Relaxed structures: amorphous Si78Sr16Na6 oxide

A learned potential made each cell by melting and quenching, and DFT then relaxed it at 0 K.

A cell of the glass, with its volume free (Na2O63Si28Sr6), relaxed in r2SCAN+rVV10:
99
Lattice="11.3077 0 0 0 11.3077 0 0 0 11.3077" pbc="T T T"
O 8.834 1.51 0.225
Si 3.592 3.282 0.155
Si 9.108 11.183 0.204
O 2.331 10.437 0.409
O 5.419 0.204 0.468
O 7.736 10.378 0.456
Si 0.899 4.303 0.768
O 1.137 5.867 0.781
O 5.666 8.935 0.825
O 4.874 6.466 0.981
O 4.823 2.724 1.055
O 2.318 3.505 1.126
O 7.676 4.754 1.065
Si 4.984 1.227 1.62
O 9.98 11.019 1.559
Si 5.706 7.623 1.749
O 11.036 3.842 1.847
Si 2.464 10.864 1.97
O 7.214 7.145 2.114
O 3.541 0.754 2.217
Si 7.787 5.647 2.399
O 1.066 0.053 2.563
O 11.232 8.91 2.581
O 3.001 9.539 2.767
Si 10.996 10.442 2.767
O 6.037 1.349 2.883
O 9.321 5.685 2.883
Sr 1.395 7.196 2.893
Sr 8.827 1.421 2.956
O 4.905 7.847 3.138
Si 10.538 4.629 3.193
O 6.825 4.898 3.474
Si 4.263 9.195 3.745
O 5.373 10.336 3.688
O 0.398 5.295 4.005
O 9.789 3.406 4.053
O 10.364 11.031 4.136
Si 6.068 0.37 4.229
O 7.58 0.167 4.632
Na 3.197 2.544 4.73
Si 6.6 4.575 5.036
O 5.045 4.26 5.334
O 3.513 6.444 5.313
O 3.803 8.997 5.259
O 7.521 3.242 5.387
O 1.339 7.911 5.39
O 5.216 1.029 5.475
Si 9.184 3.286 5.585
Sr 9.069 9.454 5.662
O 2.705 0.386 5.839
O 7.163 5.785 5.94
O 9.514 7.174 5.888
Si 2.831 7.845 5.876
Sr 0.35 0.523 6.22
O 9.641 1.924 6.217
Si 3.844 5.067 6.157
O 2.552 4.172 6.25
O 9.507 4.639 6.399
Sr 0.516 5.798 6.425
Si 4.087 0.468 6.6
Si 8.639 6.072 6.587
Sr 7.441 1.085 7.042
O 7.379 9.99 7.34
O 4.836 10.588 7.401
O 2.998 7.767 7.518
O 4.519 5.624 7.558
O 10.528 10.256 7.6
O 3.95 1.687 7.729
O 5.6 8.088 7.859
Si 6.018 9.652 8.076
O 8.47 6.279 8.174
Si 4.36 7.122 8.17
O 1.339 2.17 8.538
O 11.127 6.212 8.745
Si 2.849 1.571 8.9
Si 10.447 9.726 9.1
Si 9.691 6.711 9.195
O 2.583 11.288 9.199
O 7.475 1.333 9.287
O 10.064 2.17 9.281
O 9.685 8.333 9.322
O 5.992 9.92 9.699
Si 0.268 2.251 9.814
O 4.135 7 9.782
O 0.652 9.614 9.83
Si 8.571 2.178 10.008
O 8.164 3.733 10.079
O 9.707 10.767 10.107
Na 1.363 7.06 10.171
O 3.307 2.211 10.295
O 6.442 5.754 10.288
Si 1.533 10.868 10.372
O 9.085 6.152 10.624
O 0.652 0.908 10.693
O 0.474 3.604 10.654
O 4.042 4.609 10.693
Si 7.86 5.118 10.798
Si 4.912 5.947 10.758
Si 6.215 10.191 11.258

A cell of the glass, with its volume free (Na2O63Si28Sr6), relaxed in r2SCAN+rVV10:
99
Lattice="11.2124 0 0 0 11.2124 0 0 0 11.2124" pbc="T T T"
Si 2.643 8.259 0.091
O 1.724 6.948 0.16
O 9.703 4.041 0.339
Na 10.669 7.97 0.515
O 4.12 7.952 0.622
O 7.889 10.094 0.724
Si 4.722 3.232 0.796
Si 9.966 2.504 0.858
O 1.855 9.414 0.917
O 3.463 2.198 1.042
O 6.592 5.617 0.999
O 5.23 10.15 1.043
O 8.474 1.839 1.061
O 6.008 2.493 1.382
O 4.398 4.569 1.687
Na 2.06 5.137 1.774
Si 6.682 10.285 1.803
Si 4.81 8.586 2.013
Si 7.313 1.916 2.152
O 2.229 0.358 2.271
Si 5.589 5.58 2.265
O 10.419 2.709 2.428
O 10.142 7.254 2.411
Si 2.172 9.962 2.418
Si 2.76 1.854 2.489
O 6.942 0.403 2.645
O 4.953 7.007 2.706
O 6.327 8.99 2.753
O 1.715 3.029 2.859
O 3.566 9.259 2.862
O 0.92 9.571 3.342
Si 0.206 3.447 3.416
O 0.19 5.079 3.381
O 8.83 5.105 3.412
O 7.599 2.757 3.479
Si 10.083 6.139 3.483
O 3.878 1.858 3.65
O 6.308 5.048 3.619
Si 7.688 4.237 4.149
O 0.261 0.407 4.919
O 0.005 2.956 4.935
Sr 6.275 7.609 4.943
Si 0.846 10.132 4.863
O 9.899 6.79 5.039
Si 3.74 2.32 5.204
O 4.071 3.9 5.275
O 2.427 10.328 5.252
O 7.907 4.109 5.715
O 0 9.062 5.729
Si 0.65 1.743 5.827
O 2.296 1.912 5.803
O 4.298 8.443 5.844
O 4.966 1.57 5.969
Si 10.794 7.542 6.153
Si 3.368 9.6 6.334
O 5.689 5.82 6.491
O 0.842 6.639 6.475
Si 4.434 4.838 6.557
O 3.201 5.868 6.77
O 6.83 0.124 7.17
Si 5.281 0.657 7.237
O 11.14 1.578 7.218
O 6.941 8.556 7.187
Sr 8.845 2.372 7.277
O 4.292 10.608 7.275
Si 1.707 5.621 7.399
O 1.25 4.146 7.545
O 2.289 9.112 7.464
O 9.922 7.727 7.558
Sr 7.767 5.553 7.726
Si 7.399 9.932 7.828
O 4.439 3.869 7.876
O 9.036 10.172 7.873
Sr 4.532 7.479 8.211
O 5.068 1.463 8.648
O 6.967 3.312 8.574
Si 9.95 9.01 8.576
O 9.677 4.079 8.819
Si 1.792 9.816 8.841
Si 5.445 3.108 8.887
O 1.931 6.369 8.879
O 0.233 9.385 9.034
O 2.103 0.118 9.167
Sr 0.943 2.459 9.255
O 6.913 9.981 9.43
O 5.878 6.04 9.545
O 2.831 8.94 9.845
O 9.175 8.718 10
Si 9.67 4.889 10.189
O 8.35 5.867 10.242
O 10.88 6.014 10.227
Si 1.286 5.769 10.257
O 4.861 3.293 10.413
Sr 4.005 0.25 10.573
Si 7.726 9.183 10.608
O 1.739 4.365 10.79
Si 6.869 6.289 10.754
O 10.917 1.685 11.14
O 6.917 7.892 11.091

A cell of the glass, with its volume free (Na2O65Si29Sr6), relaxed in r2SCAN+rVV10:
102
Lattice="11.6221 0 0 0 11.6221 0 0 0 11.6221" pbc="T T T"
O 5.303 6.192 0.202
Sr 0.752 3.687 0.297
O 4.63 11.449 0.3
O 0.485 1.043 0.452
O 6.986 1.483 0.601
Sr 1.671 8.091 0.565
Si 6.183 2.875 0.84
O 4.607 2.688 1.161
O 2.444 10.169 1.194
O 1.784 5.737 1.323
O 10.437 4.086 1.388
O 8.209 9.973 1.41
Si 3.722 11.083 1.522
Si 5.163 6.426 1.8
O 6.909 3.688 1.996
O 4.573 7.921 1.971
O 10.334 6.648 2.147
O 11.613 8.944 2.079
O 3.01 0.843 2.24
Si 3.64 2.32 2.392
Sr 0.662 11.223 2.429
O 2.442 3.445 2.474
O 4.17 5.373 2.525
O 6.582 6.212 2.55
Si 2.552 5.119 2.564
Si 10.238 5.068 2.589
O 4.529 10.42 2.813
Si 10.736 7.982 2.996
Si 8.065 9.604 2.992
Si 7.246 4.832 3.074
Si 5.034 8.926 3.211
O 8.799 4.943 3.348
O 6.666 8.877 3.251
O 9.354 8.759 3.48
O 4.565 2.361 3.721
O 11.298 4.817 3.843
O 7.983 11.023 3.791
O 2.095 5.707 4.023
O 11.575 7.402 4.304
O 7.555 1.874 4.502
O 6.612 4.422 4.524
O 4.423 8.401 4.566
Si 0.559 5.919 4.678
O 1.2 10.658 4.818
Si 7.275 0.312 4.891
O 5.622 0.223 5.034
Si 4.735 1.618 5.136
Na 4.136 6.312 5.251
Si 7.008 3.123 5.397
O 3.264 1.301 5.682
Sr 3.52 10.087 5.904
O 5.605 2.616 6.083
O 10.441 10.989 6.105
O 0.646 5.597 6.233
Si 0.45 10.999 6.159
O 7.888 11.593 6.354
Na 0.086 3.354 6.536
O 8.16 3.384 6.489
O 0.861 0.914 6.651
Si 2.407 1.266 7.097
Si 9.295 11.482 7.131
O 3.653 7.047 7.346
O 0.966 9.981 7.368
O 6.299 7.21 7.536
O 9.72 1.298 7.746
O 2.238 2.791 7.668
O 8.386 5.603 7.738
O 4.844 9.436 7.766
O 3.106 0.185 7.99
Si 8.072 4.055 7.955
Si 4.851 7.866 8.013
Sr 1.572 6.541 8.238
O 8.74 8.018 8.337
Si 7.625 6.866 8.366
O 9.179 10.534 8.423
O 6.577 3.802 8.496
O 9.212 3.479 8.945
Si 0.853 9.781 9
Si 9.69 1.957 9.231
Si 2.546 3.181 9.244
O 11.106 8.865 9.175
Si 9.512 9.146 9.164
O 4.162 3.264 9.367
Si 5.716 3.044 9.628
O 1.777 4.515 9.648
O 2.011 8.889 9.634
O 6.097 1.436 9.687
O 4.846 7.693 9.701
O 0.655 11.219 9.739
O 11.181 2.011 9.818
Sr 4.18 10.63 9.761
O 7.193 6.513 9.904
O 8.685 1.212 10.235
O 2.062 1.907 10.178
Si 0.701 1.022 10.516
Si 5.979 7.188 10.741
O 9.031 9.157 10.702
O 7.071 10.851 10.746
Si 7.195 0.832 10.758
O 6.217 3.657 11.04
O 6.603 8.444 11.563
Si 7.726 9.6 11.55

A cell of the glass, with its volume free (Na2O65Si29Sr6), relaxed in r2SCAN+rVV10:
102
Lattice="11.4335 0 0 0 11.4335 0 0 0 11.4335" pbc="T T T"
O 6.766 10.528 0.046
O 9.362 10.055 0.073
Sr 0.254 10.424 0.434
O 4.509 8.455 0.772
O 9.017 7.075 0.879
Si 8.094 10.349 0.986
O 5.658 1.297 1.074
Si 3.263 5.811 1.264
O 4.866 5.511 1.479
O 10.762 1.237 1.576
O 2.387 4.602 1.722
O 8.247 0.268 1.867
Sr 1.377 2.502 1.874
O 7.891 9.152 2.09
Si 3.71 8.497 2.169
O 7.016 4.166 2.256
O 2.875 7.106 2.269
Si 8.353 7.602 2.277
O 2.712 9.821 2.279
Si 9.505 1.051 2.516
Si 6.067 5.465 2.515
O 6.973 6.775 2.487
Si 5.247 1.022 2.59
O 3.576 1.012 2.743
O 8.781 2.392 3.133
O 5.677 10.963 3.058
Si 2.766 11.106 3.313
Si 7.343 3.052 3.393
O 4.73 8.571 3.439
O 1.248 0.166 3.502
O 6.028 2.083 3.524
O 9.365 7.474 3.497
O 9.988 0.133 3.814
O 0.719 3.588 4.001
O 5.395 5.305 4.025
Na 2.701 5.1 4.145
Si 5.066 9.968 4.183
Si 11.424 0.014 4.618
O 3.617 10.626 4.613
Sr 10.757 5.892 4.712
O 7.427 3.84 4.82
Sr 9.064 9.292 5.2
Si 6.305 4.914 5.323
O 11.397 10.042 5.314
Si 0.625 2.922 5.436
O 6.101 9.856 5.382
O 0.159 1.368 5.51
O 1.432 6.122 5.743
O 7.078 6.197 5.9
O 2.08 2.986 6.217
O 10.991 3.854 6.31
O 5.306 4.26 6.41
O 9.466 7.188 6.499
Si 8.263 6.312 7.034
Si 6.241 9.834 7.027
O 8.732 4.753 7.323
Si 1.78 6.308 7.275
O 7.749 9.472 7.268
Na 0.563 9.609 7.404
O 3.126 7.193 7.493
O 9.503 2.195 7.575
Si 9.959 3.736 7.57
O 5.151 8.806 7.604
O 5.9 11.345 7.617
O 2.72 9.914 7.665
Si 2.363 3.325 7.775
Si 5.378 3.633 7.9
O 6.49 2.463 7.954
Si 3.584 8.648 8.045
O 10.272 10.944 7.998
O 2.061 4.871 8.059
O 0.56 7.06 8.103
O 3.911 2.957 8.179
O 7.467 6.802 8.381
Si 9.687 0.875 8.521
Si 6.627 0.989 8.612
O 1.492 2.247 8.655
O 10.725 4.175 8.93
O 8.133 0.584 9.014
O 5.723 4.803 8.956
Sr 3.286 0.219 9.189
Sr 9.003 9.247 9.264
Si 6.59 6.045 9.523
Si 0.078 7.219 9.659
O 3.577 8.578 9.691
O 10.58 1.43 9.782
O 9.853 6.869 9.835
O 5.721 1.007 9.944
Si 0.672 1.877 10.052
O 0.236 8.717 10.127
O 5.677 7.144 10.242
Si 11.269 4.546 10.417
O 0.695 5.916 10.442
O 7.662 5.521 10.618
O 1.494 0.78 10.839
Si 4.253 7.656 10.81
O 0.689 3.271 10.93
Si 9.104 6.066 11.08
O 3.268 6.411 11.177
Si 5.515 0.143 11.344
O 4.077 10.981 11.277
O 10.019 4.77 11.43

A cell of the glass, with its volume free (Na2O63Si28Sr6), relaxed in r2SCAN+rVV10:
99
Lattice="11.7499 0 0 0 11.7499 0 0 0 11.7499" pbc="T T T"
Si 0.639 0.311 0.204
O 10.871 11.401 0.161
O 10.426 3.27 0.333
O 1.704 10.95 0.527
Sr 4.057 11.468 0.518
Si 6.39 8.835 0.675
O 6.823 10.384 0.658
O 5.084 2.903 0.785
Si 0.209 3.109 0.835
O 8.513 0.466 1.033
Na 1.201 8.815 1.008
O 0.548 1.547 1.282
O 4.896 8.803 1.311
O 9.47 9.73 1.433
Si 9.817 11.309 1.368
O 7.487 7.981 1.562
O 0.493 4.073 2.094
Sr 8.476 2.66 2.325
O 5.863 1.01 2.449
Si 5.257 2.604 2.359
Si 8.773 8.62 2.364
O 8.63 5.249 2.498
O 9.871 7.508 2.702
O 10.337 0.124 2.771
Si 4.528 8.896 2.936
O 2.907 9.293 2.909
O 3.818 2.489 3.126
O 6.264 3.569 3.115
O 2.754 0.143 3.219
Si 9.637 6.058 3.446
O 5.33 10.286 3.353
Si 11.514 3.963 3.554
O 0.527 10.346 3.638
O 10.266 3.014 3.66
O 4.958 7.593 3.674
O 8.204 9.241 3.731
Si 5.896 11.746 3.739
Sr 6.435 5.809 3.828
Si 2.16 10.465 3.779
O 11.087 5.523 3.868
Si 11.112 11.413 4.121
Si 3.47 1.289 4.16
O 7.42 11.666 4.306
O 0.908 3.48 4.595
O 4.868 0.692 4.796
O 0.126 0.852 4.846
Si 8.323 10.407 4.847
O 8.8 6.335 4.87
O 9.881 10.833 5.038
O 2.631 10.4 5.296
O 2.554 1.726 5.386
Si 0.975 2.101 5.412
O 10.298 8.125 6.14
O 7.609 9.856 6.177
Si 9.273 6.873 6.35
O 0.93 7.249 6.639
O 5.447 8.226 6.636
O 0.583 9.892 6.761
O 0.472 2.328 6.914
Si 2.185 10.377 6.88
O 7.905 7.391 7.045
Si 11.652 8.451 7.003
Si 6.943 8.698 7.1
O 1.525 4.75 7.249
O 9.919 5.69 7.248
O 3.395 6.541 7.318
O 3.005 9.084 7.439
Si 1.816 6.292 7.604
Si 4.126 7.963 7.586
O 2.519 11.666 7.689
Si 0.893 3.46 7.972
O 11.202 8.367 8.572
O 6.841 9.304 8.585
O 11.251 3.845 8.713
Si 10.07 4.992 8.727
Sr 4.392 0.908 8.849
O 1.994 2.841 8.97
O 1.335 6.625 9.135
O 4.658 7.966 9.109
O 8.819 4.287 9.373
Si 5.665 9.088 9.718
O 5.614 2.81 9.79
O 10.553 6.146 9.8
Si 11.727 7.324 9.765
Sr 9.49 2.065 10.181
Na 10.244 9.878 10.228
O 4.985 10.448 10.164
O 8.419 11.445 10.327
O 0.611 1.106 10.491
Si 1.867 2.222 10.467
O 3.172 1.422 10.86
O 6.417 8.251 10.937
O 11.731 8.1 11.119
Si 6.128 2.594 11.254
O 6.241 0.911 11.431
O 1.32 3.431 11.422
Si 7.475 11.64 11.576
O 7.59 3.148 11.715
Sr 8.85 5.213 11.661

A cell of the glass, with its volume free (Na2O62Si28Sr5), relaxed in r2SCAN+rVV10:
97
Lattice="11.0076 0 0 0 11.0076 0 0 0 11.0076" pbc="T T T"
O 1.255 6.597 0.111
O 5.54 8.618 0.12
Si 6.384 4.496 0.288
O 6.355 6.16 0.305
O 10.963 4.329 0.371
O 5.171 0.11 0.717
O 4.973 3.865 0.674
Si 6.742 0.614 0.89
O 0.608 1.883 1.125
Si 0.545 5.563 1.195
Si 0.656 0.236 1.268
O 7.695 10.399 1.299
O 7.551 4.141 1.365
Sr 3.441 1.981 1.775
O 6.655 1.749 2.025
O 10.374 6.296 1.976
O 3.962 6.496 1.964
O 10.223 10.881 1.964
O 2.021 10.956 1.998
O 1.763 4.986 2.083
Na 5.971 7.511 2.286
O 9.157 8.522 2.396
Si 8.868 10.113 2.391
Si 7.3 3.137 2.591
O 0.882 8.413 2.653
Si 10.514 7.704 2.806
Si 3.086 5.548 2.861
O 8.709 2.834 3.271
O 3.724 4.071 3.375
Sr 2.966 9.269 3.469
O 6.319 3.78 3.707
O 3.938 0.672 3.797
O 8.18 10.51 3.817
O 5.869 8.952 4.041
O 2.62 6.307 4.247
O 10.428 4.475 4.44
O 10.258 7.243 4.381
Si 4.923 3.912 4.489
Si 9.478 3.135 4.646
Si 6.851 10.024 4.673
O 10.377 1.801 4.857
Si 4.64 0.999 5.167
Si 10.036 5.871 5.166
O 6.147 0.381 5.262
O 4.821 5.311 5.319
O 4.677 2.636 5.455
O 8.517 5.823 5.707
Si 3.371 6.073 5.682
O 2.026 9.511 5.766
O 8.563 3.411 5.929
O 7.516 9.332 6.06
Si 10.638 0.967 6.199
Na 0.197 8.438 6.169
O 9.908 10.507 6.271
O 1.238 0.943 6.37
O 3.777 0.48 6.502
O 2.469 4.916 6.456
O 0.017 6.045 6.491
O 3.686 7.348 6.506
Sr 6.017 7.208 6.722
Si 2.323 10.736 6.675
Si 8.224 4.744 7.002
Si 8.612 9.929 7.102
O 6.641 4.392 7.21
Si 1.123 5.176 7.292
O 9.981 1.68 7.472
O 0.671 3.661 7.667
O 9.263 8.651 7.87
Sr 2.903 2.43 8.048
O 8.068 6.262 7.976
O 7.874 10.959 8.098
O 9.215 4.156 8.204
O 6.093 1.987 8.251
Si 10.297 2.997 8.312
O 2.149 10.732 8.341
Si 5.972 3.637 8.49
O 4.442 4.025 8.615
O 1.449 5.982 8.66
Si 8.787 7.393 8.824
Si 6.695 0.662 8.953
O 5.267 7.005 9.046
O 5.503 10.549 9.201
O 1.236 8.503 9.269
O 10.131 6.914 9.582
Si 0.712 7.043 9.663
Si 1.823 9.942 9.73
O 10.644 2.43 9.759
O 6.847 4.036 9.804
O 7.701 7.976 9.871
Si 6.218 7.39 10.242
O 7.229 1.103 10.43
O 2.173 3.114 10.391
Sr 3.579 5.443 10.417
O 3.258 9.767 10.469
Si 4.842 9.972 10.584
O 0.755 10.659 10.703
Si 0.663 2.939 10.91
